Relaxed surfaces of RbO2Zr4N4Hf (P-6m2)

Miller indices refer to the conventional cell with roughly a = 3.2 Å, c = 17.1 Å. A slab's termination, or an adsorbate's site, needn't be the most stable one. Unless it was free, the lattice is the bulk crystal's, which may come from another functional.

A (0001) slab (2 Hf, 8 N, 4 O, 2 Rb and 8 Zr atoms), relaxed in r2SCAN with the first 14 atoms held:
24
Lattice="3.2303 0 0 0 5.595 0 0 0 33.1062" pbc="T T F"
N 0 0 12.539
N 1.615 2.798 12.539
Zr 0 1.865 13.872
Zr 1.615 4.663 13.872
N 1.615 0.933 15.192
N 0 3.73 15.192
Hf 0 0 16.553
Hf 1.615 2.798 16.553
N 1.615 0.933 17.914
N 0 3.73 17.914
Zr 0 1.865 19.234
Zr 1.615 4.663 19.234
N 0 0 20.567
N 1.615 2.798 20.567
Rb 0 0.035 8
O 0 1.835 10.131
O 1.615 4.694 10.081
Zr 0 3.717 11.23
Zr 1.615 0.944 11.27
Zr 0 3.741 21.837
Zr 1.615 0.92 21.876
O 0 1.896 23.025
O 1.615 4.633 22.976
Rb 1.615 2.832 25.106

A (0001) slab (1 Hf, 4 N, 2 O, 1 Rb and 4 Zr atoms), relaxed in r2SCAN with the first 5 atoms held:
12
Lattice="3.2303 0 0 -1.6151 2.7975 0 0 0 31.0167" pbc="T T F"
N 1.615 0.933 13.103
Hf 0 0 14.464
N 1.615 0.933 15.824
Zr 0 1.865 17.144
N 0 0 18.477
O 0 1.865 8.142
Zr 1.615 0.933 9.109
N 0 0 10.429
Zr 0 1.865 11.808
Zr 1.615 0.933 19.738
O 0 1.865 21.012
Rb 0 0 22.957
